Relaxed surfaces of CsNaHg2Te2Se2Ba2F2 (C2/m)

Miller indices refer to the conventional cell with roughly a = 6.3 Å, b = 36.4 Å, c = 6.4 Å, beta = 90.2°. A slab's termination, or an adsorbate's site, needn't be the most stable one. Unless it was free, the lattice is the bulk crystal's, which may come from another functional.

A (010) slab (4 Ba, 2 Cs, 4 F, 4 Hg, 2 Na, 4 Se and 4 Te atoms), relaxed in r2SCAN with the first 10 atoms held:
24
Lattice="6.4058 0 0 -0.088 6.5272 0 0 0 31.9651" pbc="T T F"
Se 1.517 1.603 14.391
Se 4.801 4.925 14.391
Ba 4.771 1.678 15.756
Ba 1.547 4.85 15.756
F 0 0 17.078
F 3.203 0 17.108
F -0.044 3.264 17.226
F 3.159 3.264 17.197
Ba 1.591 1.586 18.548
Ba 4.727 4.941 18.548
Cs 1.633 1.636 8.465
Cs 4.685 4.891 8.465
Te 4.834 1.641 10.33
Te 1.484 4.886 10.33
Hg 1.659 3.031 12.294
Hg 4.659 3.496 12.294
Na 0 0 12.421
Se 4.811 1.705 19.852
Se 1.507 4.822 19.852
Hg 4.744 0.375 21.975
Na -0.044 3.264 21.973
Hg 1.574 6.152 21.975
Te 1.355 1.34 23.903
Te 4.962 5.187 23.903
